Relaxed structures from a DFT study of an N vacancy near the interface of Si3N4 on the polar faces of Al0.25Ga0.75N

They can include metastable forms and reference structures, such as a clean host or a free molecule. Learned potentials proposed many of the starting structures, and made any amorphous part.

A periodic cell (Al40Ga110H42N291Si100, net moment 1 μB), relaxed in HSE06:
583
Lattice="11.0371 11.4701 0 -11.9201 11.4701 0 -0.3003 -0.2072 23.7841" pbc="T T T"
H -4.141 10.294 0.034
H 7.308 10.3 0.018
N 0.048 6.613 0.523
N -1.725 12.656 0.475
N 9.773 12.657 0.469
N -0.394 18.093 0.536
N -2.29 4.388 0.668
N -2.739 15.877 0.681
N 0.779 3.499 0.807
N 2.128 8.887 0.845
N -0.913 9.668 0.83
N -7.181 11.097 0.759
N 4.307 11.067 0.769
N -4.909 13.44 0.794
N 6.553 13.442 0.801
N -8.054 14.143 0.761
N 3.386 14.173 0.832
N 0.307 14.98 0.839
N -5.811 16.495 0.793
N 5.657 16.485 0.763
N 1.689 20.364 0.849
N -1.348 21.143 0.829
N -3.168 7.36 0.921
N -6.232 8.037 0.925
N 5.252 8.037 0.919
N -3.605 18.838 0.925
N 3.117 5.794 0.959
N -4.002 10.409 1.024
N 7.479 10.414 1.004
N -10.277 11.877 0.951
N 1.196 11.873 0.961
N 2.664 17.265 0.962
Ga -3.166 13.965 1.249
Ga 8.31 13.952 1.233
Ga -1.332 7.841 1.331
Al -2.222 10.959 1.331
Al 9.261 10.961 1.317
Ga -1.769 19.322 1.336
Al 0.415 1.667 1.35
Ga 2.615 4.063 1.411
Ga -0.504 4.847 1.374
Ga -3.632 5.557 1.435
Ga 1.797 7.033 1.365
Al 0.842 10.176 1.426
Ga -5.382 11.738 1.414
Ga 6.101 11.735 1.417
Ga -8.555 12.368 1.43
Ga 2.922 12.352 1.438
Al -0.035 13.137 1.357
Ga -6.224 14.645 1.38
Ga 5.247 14.651 1.395
Ga -0.961 16.338 1.397
Ga 1.357 18.518 1.371
Al 0.407 21.652 1.423
Al 4.775 6.264 1.461
Ga 6.996 8.626 1.547
Ga -7.573 9.338 1.489
Ga 3.905 9.321 1.495
Ga 2.137 15.556 1.457
Ga -4.07 17.041 1.458
Al 4.328 17.731 1.453
Ga -4.487 8.617 1.552
N -2.245 10.931 3.244
N 9.233 10.931 3.235
N 8.356 13.977 3.246
N 0.363 1.75 3.266
N -0.504 4.834 3.291
N -1.371 7.832 3.292
N 0.865 10.066 3.332
N -0.081 13.219 3.274
N -3.121 13.982 3.256
N -6.253 14.783 3.346
N -0.95 16.312 3.311
N -1.811 19.306 3.296
N 0.425 21.542 3.331
N 2.589 4.04 3.373
N -3.645 5.537 3.361
N 4.833 6.324 3.377
N 1.738 7.103 3.363
N -7.574 9.321 3.418
N 3.902 9.315 3.42
N -5.389 11.67 3.366
N 6.089 11.668 3.367
N -8.422 12.423 3.378
N 3.055 12.418 3.384
N 5.222 14.785 3.354
N 2.136 15.518 3.405
N -4.084 17.014 3.378
N 4.39 17.793 3.374
N 1.298 18.578 3.371
N -4.524 8.605 3.459
N 6.955 8.609 3.455
Ga 0.817 3.514 3.949
Ga -2.266 4.278 3.941
Al 3.047 5.816 3.903
Ga -0.928 9.637 3.933
Ga -10.227 11.913 3.913
Ga 1.248 11.909 3.916
Ga -1.818 12.706 3.946
Ga 9.662 12.707 3.937
Ga -4.918 13.477 3.924
Ga 6.561 13.477 3.921
Al 2.604 17.294 3.918
Ga -1.367 21.113 3.931
Ga -0.028 6.596 3.983
Ga -3.143 7.332 3.976
Al -6.26 8.074 4.013
Al 5.221 8.074 4.015
Al 2.143 8.844 3.994
Ga -4.023 10.429 3.97
Ga 7.459 10.431 3.968
Ga -7.13 11.141 4.032
Ga 4.349 11.137 4.033
Ga -8.009 14.22 3.983
Ga 3.465 14.219 3.987
Ga 0.365 14.984 3.966
Ga -2.709 15.752 3.956
Al -5.825 16.517 3.971
Al 5.653 16.519 3.971
Ga -0.467 18.074 3.994
Ga -3.582 18.809 3.982
Al 1.704 20.32 3.995
N 3.001 5.836 5.837
N 2.561 17.309 5.848
N -1.377 1.224 5.891
N 0.78 3.541 5.908
N -2.222 4.295 5.894
N -0.029 6.553 5.935
N -3.141 7.355 5.913
N -6.285 8.126 5.894
N 5.196 8.126 5.894
N -9.31 8.849 5.898
N 2.167 8.846 5.895
N -0.941 9.645 5.884
N -4.054 10.451 5.923
N 7.427 10.453 5.92
N -10.222 11.928 5.889
N 1.254 11.926 5.891
N -1.821 12.693 5.898
N -4.929 13.424 5.899
N 6.55 13.425 5.896
N -8.021 14.217 5.926
N 3.456 14.217 5.93
N 0.336 15.01 5.921
N -2.664 15.765 5.906
N -5.809 16.507 5.857
N 5.669 16.509 5.858
N -0.469 18.025 5.944
N -3.58 18.828 5.917
N -1.381 21.118 5.883
N -7.107 11.127 5.984
N 4.372 11.126 5.984
Ga -2.713 2.495 6.508
Ga 2.572 4.047 6.515
Al -0.492 4.796 6.516
Ga -3.601 5.552 6.495
Ga -6.702 6.316 6.514
Ga 4.775 6.315 6.507
Al 1.724 7.087 6.482
Ga -1.363 7.867 6.531
Ga -4.501 8.64 6.504
Ga 6.98 8.642 6.503
Al -7.581 9.362 6.524
Al 3.896 9.361 6.52
Ga -10.643 10.144 6.545
Ga 0.834 10.141 6.545
Ga -2.266 10.912 6.545
Ga 9.215 10.914 6.542
Al -5.37 11.68 6.532
Al 6.109 11.681 6.528
Ga -3.156 13.964 6.515
Ga -6.248 14.724 6.53
Ga 5.23 14.725 6.53
Ga 2.13 15.518 6.521
Al -0.933 16.268 6.526
Ga -4.043 17.025 6.496
Al 1.285 18.561 6.491
Ga -1.802 19.341 6.535
Ga 0.389 1.735 6.55
Ga -8.464 12.431 6.561
Ga 3.013 12.431 6.561
Ga -0.054 13.204 6.558
N -0.487 4.789 8.414
N -3.652 5.552 8.432
N 1.724 7.094 8.374
N -4.534 8.626 8.45
N 6.948 8.627 8.447
N -7.556 9.329 8.416
N 3.921 9.329 8.41
N -5.383 11.686 8.438
N 6.097 11.687 8.433
N -0.927 16.26 8.422
N -4.092 17.023 8.432
N 1.287 18.565 8.382
N 0.418 1.7 8.523
N -2.72 2.502 8.451
N 2.611 4.007 8.477
N -6.652 6.314 8.475
N 4.827 6.315 8.469
N -1.375 7.908 8.474
N -10.631 10.19 8.52
N 0.845 10.189 8.519
N -2.269 10.912 8.498
N 9.214 10.915 8.494
N -8.495 12.47 8.525
N 2.981 12.47 8.524
N -0.025 13.169 8.529
N -3.163 13.971 8.458
N -6.288 14.753 8.489
N 5.191 14.754 8.489
N 2.17 15.477 8.483
N -1.812 19.381 8.476
Ga -2.28 4.31 9.026
Ga -0.04 6.602 9.022
Ga -3.167 7.358 9.016
Al -6.257 8.088 9.03
Al 5.224 8.091 9.02
Ga -2.721 15.78 9.029
Al -5.813 16.503 9.046
Ga -0.478 18.072 9.027
Ga -3.605 18.829 9.014
Ga -1.389 1.236 9.106
Ga 0.842 3.515 9.124
Al -5.373 5.032 9.051
Ga 3.02 5.816 9.081
Ga -9.325 8.858 9.111
Ga 2.153 8.856 9.105
Ga -4.054 10.408 9.088
Ga 7.429 10.41 9.082
Ga -7.167 11.133 9.067
Ga 4.311 11.134 9.06
Ga -1.833 12.704 9.11
Ga -4.94 13.468 9.094
Ga 6.541 13.469 9.089
Al -8.022 14.228 9.099
Al 3.456 14.227 9.101
Ga 0.402 14.984 9.131
Ga 2.581 17.284 9.091
Ga -0.92 9.691 9.189
Al -10.202 11.923 9.165
Al 1.276 11.922 9.165
Ga -1.359 21.164 9.19
N -5.354 5.003 10.946
N -0.025 6.645 10.947
N -3.144 7.385 10.926
N -6.273 8.086 10.92
N 5.212 8.093 10.907
N -5.793 16.474 10.939
N -3.577 18.853 10.922
N -2.287 4.317 10.951
N 2.96 5.849 11.027
N 7.431 10.415 11.046
N -7.214 11.049 11.011
N 4.265 11.051 11.001
N -8.021 14.24 11
N 3.46 14.236 11.001
N -2.726 15.786 10.954
N 2.521 17.313 11.04
N -0.459 18.113 10.951
N -1.41 1.299 11.051
N 0.814 3.5 11.122
N -9.305 8.81 11.081
N 2.174 8.81 11.075
N -4.054 10.413 11.054
N -10.234 11.924 11.09
N 1.243 11.923 11.087
N -1.856 12.765 11.055
N -4.886 13.452 11.068
N 6.596 13.454 11.06
N 0.376 14.967 11.129
N -0.926 9.756 11.21
N -1.363 21.227 11.211
Ga -0.515 4.869 11.524
Ga 4.78 6.282 11.538
Ga -0.953 16.337 11.527
Al 0.353 1.712 11.644
Al -2.693 2.582 11.576
Ga -3.622 5.623 11.582
Ga -6.699 6.272 11.563
Ga -1.39 7.902 11.605
Ga -4.503 8.597 11.569
Ga 6.984 8.6 11.558
Al -7.558 9.266 11.604
Al 3.924 9.269 11.593
Ga -5.458 11.64 11.605
Ga 6.023 11.641 11.59
Al -0.09 13.179 11.646
Al -3.136 14.052 11.578
Ga -6.255 14.706 11.626
Ga 5.226 14.7 11.627
Ga -4.061 17.094 11.58
Ga -1.823 19.372 11.602
Al 1.662 7.076 11.673
Ga -8.446 12.441 11.704
Ga 3.032 12.437 11.702
Al 1.226 18.545 11.68
Ga 2.597 4.065 11.768
Ga -2.352 11.027 11.755
Ga 9.132 11.031 11.753
Ga 2.161 15.528 11.782
Ga -10.538 10.121 11.872
Ga 0.937 10.121 11.865
H 0.247 1.509 13.225
H -0.206 12.976 13.225
H -8.212 12.603 13.288
H 3.262 12.59 13.285
N -2.536 2.953 13.382
N 5.005 6.128 13.431
N 6.977 8.288 13.447
N -5.831 11.505 13.442
N 5.656 11.503 13.424
N -2.979 14.421 13.384
N -0.694 5.212 13.451
N -3.414 5.777 13.499
N -6.477 6.107 13.463
N 1.373 7.169 13.545
N -1.511 7.824 13.499
N -4.52 8.289 13.461
N 4.047 8.704 13.546
N -1.126 16.675 13.454
N -3.847 17.245 13.495
N -1.934 19.287 13.494
N 2.928 4.308 13.643
N -7.435 8.691 13.562
N 0.945 18.635 13.552
N -6.361 14.631 13.736
N 5.126 14.613 13.733
N 2.502 15.749 13.66
N -9.905 9.844 13.834
N 1.556 9.843 13.817
N -2.915 11.481 13.823
N 8.581 11.483 13.809
H -0.03 4.548 13.875
Si -2.336 4.575 13.927
H -7.227 9.625 13.948
H 4.249 9.637 13.936
H -5.393 14.893 13.949
H 6.095 14.87 13.947
Si -2.77 16.043 13.928
H -0.464 16.008 13.879
Si -3.106 7.421 14.016
Si -6.008 7.62 14.05
Si 5.482 7.633 14.031
Si -3.53 18.888 14.006
Si -0.235 6.854 14.114
Si -0.662 18.316 14.115
Si 4.102 16.122 14.219
Si -7.394 16.159 14.19
H 0.445 2.66 14.302
Si 2.369 8.36 14.306
H 0.001 14.119 14.309
Si 1.932 19.822 14.328
H -2.173 10.99 14.372
H 9.321 10.993 14.361
Si -4.536 11.208 14.516
Si 6.957 11.204 14.487
Si -6.314 12.844 14.459
Si 5.17 12.831 14.454
Si -3.081 13.205 14.569
Si 8.401 13.205 14.568
N 0.546 3.402 15.003
N 0.106 14.862 15.009
Si 2.159 3.935 15.113
Si -10.565 10.623 15.134
Si 0.878 10.605 15.119
Si 1.724 15.377 15.125
N -4.662 12.881 15.162
N 6.822 12.869 15.15
N -10.377 12.296 15.417
N 1.073 12.275 15.394
N -0.823 10.658 15.54
N -1.232 22.143 15.543
N -2.286 4.322 15.592
N -2.72 15.797 15.595
N 5.684 7.677 15.744
N -3.048 7.876 15.724
N 2.917 14.217 15.713
N -8.556 14.252 15.692
N -3.456 19.339 15.713
N -1.377 1.846 15.768
N -5.815 7.679 15.762
N -4.907 10.219 15.84
N 6.587 10.194 15.786
N -7.262 11.978 15.787
N 4.218 11.958 15.768
N -1.827 13.317 15.772
N 4.657 4.913 15.91
N -0.418 6.804 15.865
N -0.829 18.27 15.867
Si -0.871 3.469 16.02
N -8.682 8.044 16.025
N 2.799 8.061 15.994
Si -1.309 14.937 16.026
N 4.252 16.305 15.952
Si -0.089 0.828 16.148
Si -0.552 12.282 16.148
Si 2.576 12.655 16.145
H -2.452 5.107 16.205
N 1.912 5.276 16.249
Si -8.878 12.695 16.155
H -2.879 16.59 16.2
Si -4.475 8.612 16.313
Si 7.034 8.605 16.287
N 1.494 16.725 16.252
Si 4.365 7.962 16.729
Si -2.108 19.076 16.747
Si -1.705 7.592 16.752
Si -7.121 7.933 16.772
N -10.188 10.034 16.773
N 1.255 10.013 16.756
Si -6.258 10.885 16.806
Si 5.268 10.881 16.774
H -5.452 13.642 16.805
Si 4.081 14.815 16.849
Si -7.387 14.897 16.792
H 5.969 13.541 16.941
Si 3.407 5.451 17.038
Si 0.456 5.765 17.003
Si 0.041 17.228 17.008
Si 2.986 16.866 17.053
Si -0.394 10.201 17.16
Si -0.799 21.693 17.164
Si 2.494 9.167 17.447
N -7.268 9.588 17.409
N 4.227 9.599 17.366
N -0.429 4.225 17.462
Si -8.987 9.152 17.475
N -6.145 13.992 17.474
N -0.864 15.693 17.468
N 5.235 13.833 17.591
H -4.689 6.034 17.693
H -5.101 17.562 17.684
N -1.226 8.926 17.795
N 2.143 12.826 17.791
N -9.222 12.867 17.824
N -1.61 20.402 17.793
N -0.118 0.342 17.868
N -2.105 6.435 17.94
N 4.029 6.751 17.941
N -0.618 11.785 17.872
N -2.505 17.927 17.943
N 3.507 4.055 18.035
N -4.48 8.781 18.032
N 7.086 8.787 18.003
N 6.405 11.597 18.032
N 3.609 18.159 17.969
N -5.235 11.605 18.14
N 3.04 15.479 18.067
H -9.749 12.116 18.246
H 1.583 12.09 18.193
N 0.571 6.764 18.432
N 0.169 18.222 18.442
Si -3.568 5.971 18.646
H -3.225 13.649 18.573
H 8.284 13.601 18.622
Si -3.98 17.504 18.637
Si 7.388 10.377 18.73
Si -4.217 10.37 18.796
Si 2.222 14.197 18.804
Si -9.258 14.28 18.798
Si -1.414 3.884 18.908
Si -6.056 12.967 18.917
Si -1.876 15.378 18.905
N -1.818 2.208 19.006
Si 5.457 12.737 19.01
N -2.298 13.697 18.981
N -3.133 4.409 19.189
Si -0.939 6.527 19.224
N -9.334 8.813 19.221
N 2.092 8.847 19.183
N -3.574 15.942 19.2
Si -1.344 17.998 19.235
Si -1.076 0.696 19.291
Si -1.603 12.16 19.277
N -2.576 10.687 19.359
N 9.002 10.687 19.355
Si -1.425 9.308 19.492
Si -1.783 20.784 19.497
Si -5.017 8.095 19.593
Si 6.505 8.152 19.566
Si 4.248 6.339 19.659
Si 3.814 17.635 19.674
N 1.217 3.025 19.756
Si 1.573 7.269 19.779
N 4.521 11.399 19.799
N 0.839 14.483 19.825
Si 1.17 18.707 19.801
N -0.568 4.996 19.927
N -0.995 16.455 19.931
N 3.36 13.75 19.986
N 4.984 16.309 20.022
N -6.518 16.483 20.039
N 2.544 5.875 20.103
N -3.997 6.836 20.095
N 4.89 7.969 20.106
N -8.278 13.959 20.143
N 2.103 17.277 20.129
N -4.417 18.356 20.097
N -6.597 7.752 20.217
N -1.615 7.78 20.174
N -4.918 9.712 20.211
N 6.655 9.776 20.167
N 5.966 13.909 20.24
N -5.583 14.085 20.174
N -2.012 19.262 20.178
Si -4.373 4.02 20.291
N -9.593 11.759 20.286
Si -4.84 15.635 20.3
Si 1.096 4.647 20.447
N -0.061 9.89 20.428
Si 1.692 10.056 20.422
N 1.671 11.78 20.358
Si -7.885 12.274 20.399
N -0.424 21.37 20.437
Si -9.712 10.047 20.457
Si 0.666 16.106 20.472
Si 4.781 9.756 20.643
Si 4.464 14.784 20.633
Si -7.073 14.963 20.621
Si 3.307 12.182 20.653
Si 1.247 1.564 20.855
Si -6.876 9.395 20.855
H -0.411 10.704 20.947
Si 0.658 13.056 20.906
N -0.4 0.915 20.99
N -0.969 12.394 20.999
H -0.785 22.182 20.956
Si -2.809 7.347 21.322
H 0.115 8.209 21.347
Si -3.221 18.859 21.323
N 0.674 7.358 21.392
N 0.259 18.805 21.398
H -0.26 19.682 21.356
N 3.132 9.895 21.511
N -8.461 9.707 21.714
Si -4.283 10.035 21.789
Si 7.27 10.101 21.766
N -4.124 4.289 22.029
N 7.972 11.745 22
N -4.57 15.832 22.039
N -3.6 11.703 22.055
N 0.778 4.809 22.164
N -1.938 6.006 22.208
N -3.324 8.698 22.189
N 8.2 8.749 22.183
N 5.532 10.162 22.244
N -7.696 12.38 22.171
N 0.314 16.277 22.185
N -2.372 17.505 22.215
N -6.014 9.995 22.321
H 7.171 12.325 22.269
N 3.609 12.399 22.329
N -7.367 15.144 22.298
N 4.072 15.087 22.279
Si -1.617 1.236 22.365
N 1.724 2.27 22.355
N -1.346 3.009 22.366
H -6.001 6.109 22.38
H 5.481 6.162 22.437
H -4.383 12.245 22.438
Si -2.145 12.7 22.385
N 1.207 13.748 22.395
N -1.832 14.488 22.387
Si -0.171 6.217 22.484
Si -0.608 17.698 22.497
Si -2.509 4.375 22.679
Si -2.96 15.879 22.691
Si -7.462 10.81 22.792
Si 4.048 10.822 22.803
Si -8.426 13.833 22.799
Si -6.136 16.24 22.83
Si 5.331 16.194 22.794
Si 0.408 3.311 22.864
Si 2.966 13.867 22.897
Si -0.091 14.799 22.9
H 1.895 8.674 23.609
H -1.257 9.451 23.592
H 1.475 20.168 23.613
H -1.694 20.918 23.591
H -3.527 7.328 23.697
H -6.493 7.897 23.692
H 4.982 7.876 23.684
H -3.96 18.786 23.7
